Relaxed surfaces of Ge2Te2Se (Cmc21)

Miller indices refer to the conventional cell with roughly a = 4.0 Å, b = 23.5 Å, c = 5.8 Å. A slab's termination, or an adsorbate's site, needn't be the most stable one. Unless it was free, the lattice is the bulk crystal's, which may come from another functional.

A (170) slab with Ge8Se4 beyond the crystal's formula (40 Ge, 20 Se and 32 Te atoms), relaxed in r2SCAN+rVV10:
92
Lattice="11.5757 0 0 0 17.92 0 0 0 25.5791" pbc="T T F"
Se 5.24 10.628 7.216
Ge 2.748 10.822 7.225
Se 10.949 10.838 7.288
Ge 8.366 10.989 7.329
Te 2.458 13.545 7.34
Te 8.246 13.701 7.378
Ge 11.287 13.335 7.628
Ge 5.515 13.819 7.742
Te 5.532 16.587 7.69
Te 11.303 16.71 7.823
Se 2.754 1.362 8.2
Se 8.493 1.366 8.2
Ge 2.761 16.886 8.182
Ge 8.492 16.878 8.286
Ge 0.292 1.482 8.448
Ge 6.135 1.574 8.628
Te 5.955 4.267 8.6
Te 8.569 4.833 9.171
Ge 5.359 10.291 9.625
Se 10.951 7.632 9.682
Ge 2.709 7.7 9.818
Se 5.265 7.662 9.79
Ge 8.412 7.685 9.828
Ge 11.106 10.221 9.752
Te 2.405 10.448 9.963
Te 8.155 10.622 10.049
Te 5.369 13.397 10.391
Te 11.168 13.362 10.416
Ge 2.578 13.636 10.374
Ge 8.326 13.622 10.502
Se 2.57 16.189 10.645
Se 8.363 16.243 10.733
Ge 0.027 16.338 10.751
Ge 5.842 16.404 10.908
Te 0.262 1.216 11.268
Te 6.055 1.276 11.346
Te 3.014 1.816 11.856
Te 8.857 1.756 11.931
Ge 8.704 4.539 11.943
Se 11.158 4.699 12.189
Ge 11.184 7.202 12.216
Ge 5.435 7.284 12.337
Ge 2.926 4.586 12.398
Se 5.399 4.686 12.495
Te 2.401 7.563 12.523
Te 8.216 7.521 12.56
Te 11.094 10.348 12.98
Te 5.321 10.377 12.991
Se 2.485 13.206 13.071
Ge 2.552 10.624 13.179
Se 8.263 13.232 13.233
Ge 0.021 13.283 13.202
Ge 8.3 10.656 13.254
Ge 5.786 13.363 13.535
Te 5.925 16.152 13.724
Te 0.098 16.059 13.785
Te 3.134 16.62 14.285
Te 8.969 16.675 14.452
Ge 2.967 1.508 14.736
Ge 8.757 1.58 14.842
Se 5.501 1.676 14.912
Se 11.289 1.695 14.994
Te 8.31 4.588 15.141
Ge 11.266 4.234 15.244
Ge 5.519 4.32 15.154
Te 2.51 4.534 15.172
Te 5.293 7.301 15.522
Te 11.103 7.451 15.505
Ge 11.382 10.194 15.684
Se 2.369 10.28 15.708
Ge 5.579 10.25 15.715
Ge 8.244 7.669 15.805
Se 8.113 10.285 15.812
Ge 2.485 7.68 15.887
Te 5.807 13.091 16.307
Te 3.204 13.593 16.97
Ge 3.241 16.286 17.014
Ge 8.997 16.459 17.273
Ge 5.634 1.046 17.352
Se 5.608 16.566 17.422
Ge 11.449 1.023 17.467
Se 11.461 16.554 17.524
Ge 8.404 4.525 17.849
Te 8.44 1.23 17.868
Te 2.673 1.393 17.89
Ge 2.68 4.11 17.91
Te 11.201 4.378 18.13
Te 5.392 4.251 18.25
Ge 5.522 6.968 18.247
Ge 11.442 7.124 18.242
Se 8.089 7.066 18.263
Se 2.341 7.399 18.289

A (150) slab with O added as an adsorbate (12 Ge, 1 O, 6 Se and 12 Te atoms), relaxed in RPBE with the first 16 atoms held:
31
Lattice="5.9397 0 0 0 15.596 0 0 0 20.9718" pbc="T T F"
Te 0.832 6.031 5.467
Se 2.453 2.616 5.623
Te 2.299 13.424 5.778
Te 5.416 0.303 6.013
Ge 0.13 3.381 6.142
Te 3.324 6.89 6.405
Ge 3.12 9.702 6.427
Ge 5.562 13.131 6.363
Ge 2.835 0.382 6.491
Se 5.575 9.92 6.57
Se 2.58 0.408 8.952
Te 0.097 3.529 8.953
Ge 0.047 0.579 9.095
Ge 5.628 9.96 9.115
Te 5.492 13.195 9.212
Te 2.522 10.133 9.26
Ge 2.597 13.284 9.108
Te 3.087 4.121 9.175
Ge 2.957 7.049 9.336
Se 5.507 7.236 9.492
Se 2.6 13.379 11.797
Ge 3.153 4.307 11.896
Ge 3.311 10.943 11.997
Ge 0.128 13.267 12.024
Te 0.09 1.106 12.12
Ge 5.589 7.086 12.051
Se 5.452 4.574 12.527
Te 2.397 6.78 12.517
Te 0.007 10.483 12.515
Te 2.583 1.933 13.013
O 2.101 10.183 13.034

A (150) slab (12 Ge, 6 Se and 12 Te atoms), relaxed in RPBE with the first 16 atoms held:
30
Lattice="5.9397 0 0 0 15.596 0 0 0 20.9718" pbc="T T F"
Te 0.832 6.031 5.467
Se 2.453 2.616 5.623
Te 2.299 13.424 5.778
Te 5.416 0.303 6.013
Ge 0.13 3.381 6.142
Te 3.324 6.89 6.405
Ge 3.12 9.702 6.427
Ge 5.562 13.131 6.363
Ge 2.835 0.382 6.491
Se 5.575 9.92 6.57
Se 2.58 0.408 8.952
Te 0.097 3.529 8.953
Ge 0.047 0.579 9.095
Ge 5.628 9.96 9.115
Te 5.492 13.195 9.212
Te 2.522 10.133 9.26
Ge 2.59 13.286 9.128
Te 2.994 4.139 9.24
Ge 2.882 7.089 9.3
Se 5.431 7.258 9.507
Se 2.593 13.296 11.821
Ge 3.021 4.423 11.945
Ge 0.076 13.372 11.993
Ge 5.436 7.204 12.068
Ge 2.787 10.759 12.056
Te 0.074 1.016 12.166
Te 2.237 6.939 12.503
Te 5.498 10.633 12.496
Se 5.31 4.693 12.581
Te 2.452 2.048 13.108

A (150) slab with O added as an adsorbate (12 Ge, 1 O, 6 Se and 12 Te atoms), relaxed in RPBE with the first 16 atoms held:
31
Lattice="5.9397 0 0 0 15.596 0 0 0 20.9718" pbc="T T F"
Te 0.832 6.031 5.467
Se 2.453 2.616 5.623
Te 2.299 13.424 5.778
Te 5.416 0.303 6.013
Ge 0.13 3.381 6.142
Te 3.324 6.89 6.405
Ge 3.12 9.702 6.427
Ge 5.562 13.131 6.363
Ge 2.835 0.382 6.491
Se 5.575 9.92 6.57
Se 2.58 0.408 8.952
Te 0.097 3.529 8.953
Ge 0.047 0.579 9.095
Ge 5.628 9.96 9.115
Te 5.492 13.195 9.212
Te 2.522 10.133 9.26
Ge 2.599 13.312 9.108
Ge 3.002 7.127 9.325
Se 5.572 7.299 9.404
Te 2.696 4.093 9.847
Se 2.561 13.324 11.813
Ge 5.788 7.287 11.97
Ge 2.584 10.724 12.046
Ge 0.03 13.359 11.992
Te 5.804 0.762 12.081
O 0.209 5.449 12.221
Ge 1.964 5.019 12.292
Te 5.748 10.491 12.514
Te 3.041 7.424 12.678
Te 2.496 1.164 12.99
Se 2.311 3.448 14.115

A (150) slab with O added as an adsorbate (12 Ge, 1 O, 6 Se and 12 Te atoms), relaxed in RPBE with the first 16 atoms held:
31
Lattice="5.9397 0 0 0 15.596 0 0 0 20.9718" pbc="T T F"
Te 0.832 6.031 5.467
Se 2.453 2.616 5.623
Te 2.299 13.424 5.778
Te 5.416 0.303 6.013
Ge 0.13 3.381 6.142
Te 3.324 6.89 6.405
Ge 3.12 9.702 6.427
Ge 5.562 13.131 6.363
Ge 2.835 0.382 6.491
Se 5.575 9.92 6.57
Se 2.58 0.408 8.952
Te 0.097 3.529 8.953
Ge 0.047 0.579 9.095
Ge 5.628 9.96 9.115
Te 5.492 13.195 9.212
Te 2.522 10.133 9.26
Ge 2.619 13.312 9.32
Ge 2.957 6.92 9.37
Se 5.516 7.239 9.501
Te 3.247 4.018 9.566
Ge 5.798 7.351 11.942
Se 2.645 13.459 11.904
Te 0.059 0.824 12.042
Ge 0.152 13.625 12.034
Ge 2.589 10.186 12.079
Ge 3.108 4.412 12.419
Te 2.418 7.462 12.477
Te 5.256 9.878 12.67
Te 3.127 0.846 12.79
Se 5.429 5.239 13.03
O 3.196 2.801 13.325

A (021) slab (24 Ge, 12 Se and 24 Te atoms), relaxed in r2SCAN+rVV10 with the first 20 atoms held:
60
Lattice="7.8404 0 0 -1.9601 12.8984 0 0 0 28.8027" pbc="T T F"
Te 1.96 4.001 12.302
Te 5.88 4.001 12.302
Te 0 11.266 12.418
Te 3.92 11.266 12.418
Ge 1.96 9.388 13.324
Ge 5.88 9.388 13.324
Ge 0 2.236 13.677
Ge 3.92 2.236 13.677
Te 0 7.232 13.918
Te 3.92 7.232 13.918
Te 1.96 0.388 14.642
Te 5.88 0.388 14.642
Ge 1.96 5.136 15.101
Ge 5.88 5.136 15.101
Se 1.96 10.336 15.646
Se 5.88 10.336 15.646
Se 0 3.532 15.824
Se 3.92 3.532 15.824
Ge 0 8.799 16.5
Ge 3.92 8.799 16.5
Te 2.385 9.847 6.418
Te 5.268 9.816 6.376
Te 1.957 1.116 6.936
Te 5.871 1.154 6.948
Ge 1.953 6.584 8.131
Ge 5.897 6.586 8.132
Ge -0.015 0.184 8.353
Ge 3.921 0.191 8.37
Te 0.004 4.706 8.534
Te 3.927 4.73 8.511
Te 5.797 10.532 8.88
Te 1.994 10.557 8.952
Ge 1.956 2.77 9.869
Ge 5.883 2.774 9.865
Se 1.968 7.631 10.403
Se 5.874 7.631 10.407
Se 0.007 1.133 10.566
Se 3.916 1.147 10.578
Ge 0 6.075 11.296
Ge 3.923 6.085 11.294
Te 1.959 6.603 17.58
Te 5.879 6.603 17.579
Te 1.963 0.834 17.781
Te 5.883 0.837 17.791
Ge 1.964 11.754 18.574
Ge 5.882 11.755 18.573
Ge -0.003 4.584 18.729
Ge 3.919 4.584 18.729
Te 0 9.621 19.25
Te 3.92 9.624 19.248
Te 1.959 2.819 19.742
Te 5.879 2.82 19.751
Ge 1.956 7.264 20.266
Ge 5.877 7.262 20.266
Se -0.002 5.687 20.975
Se 3.917 5.685 20.975
Se 1.963 12.57 20.973
Se 5.885 12.57 20.973
Ge 0.004 11.015 21.608
Ge 3.924 11.017 21.607

A (190) slab (20 Ge, 10 Se and 20 Te atoms), relaxed in r2SCAN+rVV10:
50
Lattice="5.7879 0 0 0 21.0729 0 0 0 25.104" pbc="T T F"
Se 5.015 9.543 7.083
Ge 2.551 9.946 7.244
Te 2.494 12.671 7.516
Ge 5.437 12.879 7.956
Te 5.443 15.611 8.243
Te 0.594 2.232 8.256
Te 2.994 3.414 8.661
Ge 2.648 15.861 8.718
Se 2.73 18.267 9.088
Se 5.142 6.371 9.416
Ge 5.191 8.997 9.418
Ge 0.328 18.528 9.398
Ge 2.594 6.421 9.526
Te 2.317 9.29 9.925
Te 0.57 0.164 10.289
Te 5.335 12.137 10.547
Ge 2.499 12.345 10.587
Te 3.274 0.382 10.973
Se 2.518 14.933 11.069
Ge 0.001 15.147 11.204
Ge 2.953 3.129 11.461
Se 5.387 3.341 11.858
Ge 5.367 5.883 11.94
Te 0.218 17.928 12.124
Te 2.378 6.067 12.207
Te 5.272 8.959 12.897
Te 3.112 18.171 12.98
Ge 2.473 9.143 13.164
Se 2.493 11.685 13.246
Ge 0.059 11.897 13.643
Ge 2.895 20.952 13.9
Se 5.412 0.093 14.035
Te 0.38 14.644 14.131
Ge 5.393 2.681 14.517
Te 2.441 2.889 14.557
Te 3.464 14.862 14.815
Te 5.211 5.736 15.179
Ge 5.488 8.605 15.578
Ge 2.297 6.029 15.686
Se 2.248 8.655 15.688
Ge 3.222 17.571 15.706
Se 5.624 17.832 16.016
Te 0.1 11.612 16.443
Ge 5.542 20.238 16.386
Te 3.487 12.794 16.848
Te 2.549 20.488 16.861
Ge 2.543 2.147 17.148
Te 5.388 2.355 17.588
Ge 5.445 5.08 17.86
Se 2.121 5.483 18.021

A (130) slab (20 Ge, 10 Se and 20 Te atoms), relaxed in r2SCAN+rVV10:
50
Lattice="5.7879 0 0 0 12.9401 0 0 0 31.353" pbc="T T F"
Te 2.073 2.417 7.13
Ge 4.97 12.749 7.323
Se 1.665 12.879 7.592
Te 5.229 10.048 7.771
Ge 2.585 9.707 8.453
Te 2.736 7.006 8.727
Ge 5.753 6.682 9.215
Ge 2.453 3.708 9.485
Se 5.777 4.249 9.921
Te 5.023 0.635 9.966
Ge 5.289 10.817 10.709
Se 2.761 10.54 10.83
Te 2.507 1.369 10.943
Te 5.685 7.883 11.639
Ge 2.831 8.095 11.753
Ge 0.096 4.793 12.44
Te 2.927 5.102 12.526
Se 0.034 2.422 13.33
Ge 3.386 2.36 13.448
Te 0.077 11.711 13.495
Te 3.272 12.456 14.195
Se 2.848 8.795 14.254
Ge 0.359 9.018 14.487
Ge 2.925 6.268 15.127
Te 5.762 6.079 15.238
Te 2.868 3.299 16.115
Ge 0.031 3.11 16.226
Ge 3.253 0.359 16.866
Se 5.742 0.582 17.099
Te 0.378 9.861 17.158
Ge 0.492 7.017 17.905
Te 2.971 10.606 17.858
Se 2.928 6.955 18.023
Te 0.033 4.275 18.827
Ge 2.99 4.585 18.913
Ge 5.725 1.282 19.6
Te 2.791 1.494 19.714
Te 5.401 8.008 20.41
Se 5.655 11.777 20.523
Ge 2.395 11.5 20.644
Se 2.883 5.128 21.432
Te 2.129 8.742 21.387
Ge 5.347 5.669 21.868
Ge 2.859 2.695 22.138
Te 5.63 2.371 22.626
Ge 5.479 12.61 22.9
Te 2.335 12.27 23.582
Se 4.559 9.438 23.761
Ge 2.076 9.568 24.03
Te 4.967 6.96 24.223

A (151) slab (16 Ge, 8 Se and 16 Te atoms), relaxed in r2SCAN+rVV10 with the first 15 atoms held:
40
Lattice="6.9905 0 0 -1.4945 14.0965 0 0 0 24.7219" pbc="T T F"
Te 5.157 0.974 10.764
Te 0.754 6.189 10.788
Ge 2.66 12.133 10.761
Ge -0.372 3.561 10.9
Se 1.5 9.786 11.043
Se 1.698 2.595 11.935
Te 4.959 11.434 12.174
Ge 0.659 0.2 12.284
Ge 4.222 8.565 12.438
Te 3.15 5.916 12.58
Te 5.546 4.321 13.442
Ge 0.461 10.265 13.415
Te 1.464 13.202 13.418
Ge 4.42 1.693 13.554
Se -0.698 7.917 13.697
Te 0.657 9.556 7.249
Ge 1.655 12.162 7.179
Te 3.025 8.14 7.981
Te 0.508 2.854 8.083
Ge 6.366 0.245 8.387
Ge 1.908 5.586 8.375
Se 3.672 11.608 8.489
Se 3.888 4.428 9.229
Te 0.233 13.332 9.385
Ge 2.692 2.293 9.63
Ge -0.546 10.32 9.661
Te 5.334 7.721 9.969
Se 6.522 0.725 14.534
Ge 4.038 12.375 14.776
Ge 1.936 6.285 15.072
Te 2.764 9.599 15.072
Te 1.028 3.783 15.522
Ge 4.861 8.041 15.753
Te 3.317 2.283 16.094
Ge 0.864 13.823 16.055
Se 3.999 5.951 16.359
Te -0.605 11.484 16.845
Se 2.894 13.058 17.181
Ge 1.956 10.775 17.546
Te 6.022 8.844 17.842

A (150) slab (16 Ge, 8 Se and 16 Te atoms), relaxed in r2SCAN+rVV10 with the first 20 atoms held:
40
Lattice="5.7879 0 0 0 15.13 0 0 0 23.7433" pbc="T T F"
Se 2.528 0.495 10.134
Te 0.06 3.501 10.117
Ge 0.028 0.643 10.26
Ge 5.495 9.731 10.268
Te 5.379 12.832 10.332
Te 2.485 9.915 10.425
Ge 2.922 6.974 10.497
Ge 2.601 13.017 10.489
Te 2.954 4.117 10.64
Se 5.422 7.123 10.623
Te 0.06 0.962 13.103
Se 2.528 13.086 13.12
Ge 0.028 13.234 13.246
Ge 5.495 7.192 13.255
Te 5.379 10.293 13.319
Te 2.485 7.376 13.411
Ge 2.922 4.435 13.484
Ge 2.601 10.477 13.475
Te 2.954 1.577 13.627
Se 5.422 4.584 13.61
Te 0.532 5.951 6.88
Se 2.471 2.654 6.974
Te 5.286 0.32 7.105
Te 2.343 12.695 7.166
Ge 0.14 3.244 7.381
Se 5.3 9.885 7.648
Ge 5.44 12.611 7.646
Ge 2.73 0.361 7.69
Te 3.03 6.813 7.656
Ge 2.826 9.771 7.711
Ge 5.72 10.438 16.032
Ge 5.624 4.717 16.053
Ge 2.547 7.597 16.097
Se 2.406 10.323 16.095
Te 0.136 13.395 16.087
Ge 3.034 1.834 16.362
Te 2.392 4.759 16.638
Te 5.237 7.513 16.578
Se 5.365 2.424 16.77
Te 3.425 14.258 16.864

A (131) slab (16 Ge, 8 Se and 16 Te atoms), relaxed in r2SCAN+rVV10 with the first 14 atoms held:
40
Lattice="6.9905 0 0 -3.6929 12.5129 0 0 0 25.7943" pbc="T T F"
Ge 5.649 3.523 11.155
Se 3.192 8.226 11.336
Te -2.346 11.609 11.262
Se 4.489 1.289 11.929
Ge 2.154 5.96 12.185
Te 0.05 10.233 12.443
Te 0.958 3.14 12.684
Ge -1.076 7.689 13.11
Te 4.453 5.132 13.526
Ge 0.221 0.392 13.551
Ge 3.45 2.26 14.145
Se 0.994 6.964 14.326
Te 2.446 10.346 14.252
Se 2.291 0.026 14.919
Ge 3.621 10.33 7.19
Ge 4.675 2.946 7.496
Te 2.734 7.749 7.495
Te 3.658 0.46 8.091
Ge 0.801 4.773 8.163
Se -1.316 9.67 8.478
Se -0.253 2.6 8.892
Ge 4.562 7.73 9.334
Te 2.245 11.63 9.344
Te 3.235 4.393 9.418
Ge 1.113 9.086 10.014
Te -0.269 6.282 10.29
Ge 2.459 1.598 10.459
Ge -0.12 4.697 15.023
Te -2.106 8.937 15.37
Te 5.753 1.921 15.84
Ge 3.679 6.688 16.347
Te 2.43 3.948 16.72
Ge 1.275 11.156 16.653
Ge 0.817 0.534 16.863
Se -1.192 5.736 17.287
Te 0.44 8.83 17.71
Se 3.39 11.103 17.914
Ge 4.861 3.551 17.986
Te 1.723 2.077 18.657
Te 2.687 7.619 18.674

A (132) slab (20 Ge, 10 Se and 20 Te atoms), relaxed in r2SCAN+rVV10 with the first 20 atoms held:
50
Lattice="9.7453 0 0 -5.0144 12.0443 0 0 0 25.8267" pbc="T T F"
Ge -2.034 6.006 10.792
Te 2.769 6.264 10.772
Se 6.091 4.004 11.34
Ge 1.452 3.725 11.586
Te 4.767 0.612 11.887
Se 2.795 10.237 12.012
Te -0.106 1.385 12.121
Ge -1.844 10.331 12.372
Te 6.065 7.996 12.513
Ge 1.261 8.2 12.673
Ge 4.557 5.331 13.02
Te -0.385 5.589 13
Se 2.937 3.329 13.568
Ge 8.043 3.05 13.815
Te -3.402 11.981 14.115
Se -0.359 9.562 14.24
Te 6.485 0.71 14.35
Ge 4.747 9.656 14.6
Te 2.911 7.321 14.741
Ge -1.893 7.525 14.901
Ge -1.781 5.123 7.166
Te 6.542 2.765 7.601
Ge 4.65 11.624 7.868
Te 2.971 9.525 8.012
Ge -2.284 9.239 8.206
Te 6.13 6.853 8.35
Ge 1.065 6.798 8.722
Se -0.328 4.747 9.174
Ge 4.68 4.117 9.304
Te 8.116 1.346 9.487
Se -3.754 10.605 9.771
Te 3.146 1.883 9.897
Ge 1.367 10.988 10.023
Te -0.466 8.602 10.193
Ge 4.2 8.803 10.459
Ge 1.473 4.817 15.29
Te 6.089 4.916 15.335
Se -0.269 2.707 15.872
Te 2.9 11.3 16.226
Se -3.469 9.011 16.378
Te 3.983 0.843 16.828
Ge 1.443 9.028 16.764
Ge -1.641 4.33 16.982
Ge 4.861 3.358 17.159
Te -0.432 6.617 17.192
Ge 4.379 7.189 17.173
Te 2.748 4.659 17.832
Te 0.642 11.538 18.392
Se 3.069 8.713 18.556
Se 6.73 3.396 18.686

A (170) slab (20 Ge, 10 Se and 20 Te atoms), relaxed in r2SCAN+rVV10 with the first 17 atoms held:
50
Lattice="5.7879 0 0 0 17.92 0 0 0 26.533" pbc="T T F"
Te 0.06 1.241 11.219
Te 2.954 1.761 11.838
Ge 2.922 4.602 12.173
Se 5.422 4.728 12.322
Ge 5.495 7.359 12.407
Te 2.485 7.514 12.592
Te 5.379 10.406 12.987
Ge 2.601 10.561 13.172
Se 2.528 13.192 13.257
Ge 0.028 13.318 13.406
Te 0.06 16.159 13.741
Te 2.954 16.679 14.36
Ge 2.922 1.601 14.695
Se 5.422 1.726 14.844
Ge 5.495 4.357 14.929
Te 2.485 4.513 15.114
Te 5.379 7.404 15.509
Se 5.017 11.68 6.98
Ge 2.619 11.139 7.2
Te 2.25 13.81 7.323
Te 5.189 16.595 7.693
Ge 5.491 13.873 7.887
Se 2.537 1.195 8.106
Ge 2.509 16.702 8.293
Ge 0.17 1.581 8.494
Te 0.358 4.292 8.514
Te 3.009 4.756 9.339
Ge 2.81 7.648 9.857
Se 5.33 7.755 9.85
Te 2.419 10.643 9.937
Ge 5.401 10.355 10.183
Te 5.283 13.407 10.504
Ge 2.492 13.589 10.652
Se 2.461 16.267 10.758
Ge 5.732 16.391 10.957
Se 2.543 10.209 15.742
Ge 2.558 7.611 15.868
Ge 0.06 10.362 16.059
Te 0.343 13.21 16.268
Te 3.468 13.587 17.034
Ge 3.114 16.544 17.174
Ge 5.578 1.316 17.324
Se 5.51 16.793 17.438
Te 2.504 1.461 17.841
Ge 2.582 4.254 17.82
Ge 5.644 7.078 18.195
Te 5.324 4.279 18.271
Se 2.33 7.306 18.317
Te 0.071 10.216 18.854
Te 3.576 11.619 19.17

A (191) slab (24 Ge, 12 Se and 24 Te atoms), relaxed in r2SCAN+rVV10 with the first 22 atoms held:
60
Lattice="6.9905 0 0 -4.0883 18.6065 0 0 0 26.0731" pbc="T T F"
Ge 1.628 15.543 10.9
Te 5.157 3.649 11.152
Te 2.366 18.368 11.465
Se 3.699 14.563 11.922
Ge -0.372 6.09 12.02
Te -1.642 10.415 12.291
Ge -2.132 16.893 12.321
Ge 0.659 2.474 12.387
Se 1.698 4.868 12.736
Te 0.754 8.641 12.662
Ge -0.57 12.995 12.911
Te 2.959 1.101 13.162
Te 0.167 15.82 13.476
Se 1.5 12.015 13.932
Ge 4.42 3.542 14.031
Te 3.15 7.867 14.302
Ge 2.66 14.345 14.332
Ge 1.363 18.532 14.398
Se -0.501 2.321 14.747
Te 5.546 6.093 14.673
Ge 4.222 10.447 14.922
Te -3.328 17.16 15.173
Te 5.273 4.598 7.112
Te 2.947 8.458 7.115
Ge 3.899 11.529 8.032
Se 5.226 0.824 8.052
Te -0.089 6.6 8.05
Te 2.695 15.584 8.243
Te -1.941 14.07 8.375
Ge 4.947 8.248 8.627
Se -0.964 10.366 8.645
Ge 6.186 2.866 8.781
Ge -3.37 18.209 9.004
Te 1.773 2.495 9.184
Ge 1.789 8.843 9.911
Se -1.13 17.095 9.939
Te 0.448 13.066 10.256
Ge 4.039 0.688 10.37
Ge 2.785 4.998 10.368
Te 2.798 11.328 10.586
Se 3.897 7.665 10.758
Te -2.013 13.323 15.653
Se -0.704 9.412 15.941
Ge 2.117 1.066 16.066
Te 1.013 5.275 16.24
Ge 0.591 11.756 16.29
Ge -0.78 16.079 16.332
Te 3.335 3.532 16.696
Se 0.152 18.472 16.764
Ge 2.373 7.711 16.909
Te 1.353 14.462 17.478
Te 2.785 10.512 17.786
Ge 2.821 17.002 17.786
Se 4.45 6.852 18.17
Ge -1.724 9.273 18.248
Ge 3.9 13.647 18.164
Te 5.738 2.812 18.563
Ge -0.357 5.415 18.612
Se -2.088 15.987 18.641
Te 0.951 1.064 18.669

A (171) slab (20 Ge, 10 Se and 20 Te atoms), relaxed in r2SCAN+rVV10 with the first 17 atoms held:
50
Lattice="6.9905 0 0 0.7039 16.184 0 0 0 25.5193" pbc="T T F"
Te 0.563 8.053 10.828
Te 1.149 0.828 10.912
Ge 1.758 10.858 11.406
Se 2.797 13.278 11.454
Se 1.895 4.334 11.754
Ge 3.055 6.696 11.86
Te 4.058 9.593 12.345
Te 3.545 0.264 12.636
Ge 4.617 2.901 12.93
Ge 5.519 12.122 12.904
Te 5.355 5.774 13.139
Te 6.645 14.733 13.224
Ge 6.55 8.58 13.717
Se 0.599 10.999 13.766
Se 6.688 2.055 14.065
Ge 0.857 4.417 14.172
Te 1.86 7.314 14.657
Ge 6.974 10.746 7.201
Se 6.284 8.371 7.304
Te 2.75 13.087 7.312
Te 2.575 10.301 7.82
Te 0.977 4.828 7.961
Ge 2.277 0.706 8.393
Ge 1.666 7.514 8.36
Te 3.387 3.245 8.453
Se 5.066 15.676 9.133
Ge 4.157 13.493 9.388
Se 4.023 6.513 9.537
Ge 5.147 8.744 9.558
Te 6.17 11.803 9.817
Te 5.736 2.523 10.316
Ge 6.815 5.097 10.483
Ge 0.642 14.513 10.654
Te 2.42 14.046 14.85
Ge 3.347 9.86 15.227
Ge 2.403 0.666 15.265
Te 3.028 3.507 15.506
Te 4.599 12.391 15.621
Ge 4.339 6.22 15.818
Se 5.38 8.696 16.067
Ge 6.116 1.885 16.463
Se 4.393 0.277 16.709
Ge 7.428 14.297 16.697
Te 6.319 4.425 17.319
Ge 0.993 7.416 17.319
Te 0.835 0.485 17.837
Te 7.315 11.777 17.762
Te 2.314 9.843 17.865
Ge 1.997 3.909 18.047
Se 2.901 6.207 18.301

A (112) slab (20 Ge, 10 Se and 20 Te atoms), relaxed in r2SCAN+rVV10 with the first 19 atoms held:
50
Lattice="9.7453 0 0 1.577 11.5855 0 0 0 26.047" pbc="T T F"
Te 0.178 0.046 10.922
Ge 4.841 4.091 11.044
Te 9.644 4.341 10.975
Se 9.67 8.477 11.428
Ge 5.031 8.639 11.763
Se 3.22 2.231 11.968
Ge 8.327 2.006 12.263
Te 3.194 6.375 12.351
Ge 8.136 6.606 12.468
Te 3.473 10.594 13.157
Te 8.346 11.398 13.238
Te 6.49 4.107 13.292
Ge 1.687 3.857 13.361
Se 6.516 8.243 13.745
Ge 1.877 8.406 14.079
Se 9.812 1.997 14.284
Ge 5.173 1.772 14.58
Te 9.786 6.141 14.667
Ge 4.982 6.372 14.785
Ge 1.896 9.146 7.184
Te 9.903 7.098 7.584
Ge 5.057 2.551 7.674
Ge 4.672 6.806 7.912
Te 3.573 0.349 8.535
Te 3.238 4.518 8.48
Te 10.141 11.114 8.458
Ge 7.932 4.418 8.851
Se 3.305 8.492 9.171
Ge 8.415 8.918 9.263
Se 6.479 2.533 9.732
Ge 1.801 2.16 9.919
Te 6.493 6.524 9.949
Ge 1.427 6.797 10.098
Te 6.648 10.879 10.666
Te 10.111 10.73 15.446
Te 5.308 10.856 15.449
Te 3.343 3.81 15.639
Ge 8.329 3.655 15.711
Se 3.326 7.949 16.081
Se 6.608 1.773 16.678
Ge 8.637 7.328 16.872
Ge 1.813 6.11 16.952
Te 8.041 9.9 17.034
Te 3.396 11.51 17.308
Te 6.465 5.89 17.41
Ge 2.096 2.494 17.628
Ge 5.209 3.517 17.6
Te 9.622 3.602 18.167
Se 10.318 7.552 18.503
Se 3.724 2.818 19.352

A (133) slab (28 Ge, 14 Se and 28 Te atoms), relaxed in r2SCAN+rVV10 with the first 29 atoms held:
70
Lattice="12.9401 0 0 -5.3443 11.9687 0 0 0 27.9773" pbc="T T F"
Te 5.062 1.932 11.451
Ge 7.161 7.909 11.947
Te 4.316 8.776 11.927
Ge 2.217 2.376 12.196
Ge 1.284 9.292 12.345
Se 8.768 3.566 12.404
Te -0.531 3.059 12.611
Se -1.173 10.156 12.739
Ge 6.312 4.36 12.926
Te 3.28 4.988 13.14
Te 8.127 10.25 13.278
Ge 5.379 10.965 13.635
Te 2.534 11.832 13.615
Ge 0.435 5.432 13.885
Ge 4.846 0.38 14.033
Se 6.987 6.622 14.093
Te -2.312 6.116 14.3
Se 2.39 1.244 14.427
Ge 4.531 7.416 14.615
Te 1.499 8.045 14.829
Te 11.689 1.338 14.966
Ge 8.942 2.053 15.324
Te 6.097 2.92 15.304
Ge -1.346 8.489 15.574
Ge 3.065 3.436 15.722
Se 5.206 9.679 15.781
Te -4.094 9.172 15.988
Se 0.609 4.301 16.116
Ge 2.749 10.473 16.303
Ge 2.179 4.946 7.223
Te -0.521 5.574 7.574
Te 3.128 7.377 7.964
Te 8.229 2.436 8.499
Ge 10.811 1.636 8.614
Ge 0.46 8.038 8.788
Ge 4.894 3.328 9.13
Te -2.475 8.772 9.227
Se 2.48 3.969 9.524
Ge 4.313 10.282 9.643
Te -1.264 4.043 9.807
Te 1.633 10.77 9.809
Ge 8.766 4.653 10.159
Te 6.066 5.604 10.193
Ge -1.625 11.116 10.496
Ge 3.124 6.334 10.605
Se 10.396 0.482 10.832
Te -4.248 11.855 10.966
Ge 7.926 1.287 11.14
Se 0.667 7.048 11.066
Te -3.088 7.153 11.345
Te 9.896 4.501 16.488
Te -0.311 11.224 16.596
Ge 7.181 5.2 16.747
Te 4.339 6.055 17.144
Ge 1.402 6.549 17.187
Se 8.816 0.836 17.441
Ge 6.401 1.883 17.913
Se -1.131 7.466 17.87
Te -4.929 11.9 17.959
Ge 3.067 0.099 18.237
Te 8.042 7.705 18.166
Te 3.354 2.63 18.482
Ge -0.092 9.503 18.624
Ge 5.39 8.361 18.656
Te 2.463 9.322 18.912
Se 7.255 4.069 18.998
Ge 5.042 5.085 19.712
Te 7.471 10.217 19.932
Se -1.537 10.716 20.086
Se 5.831 7.156 20.743
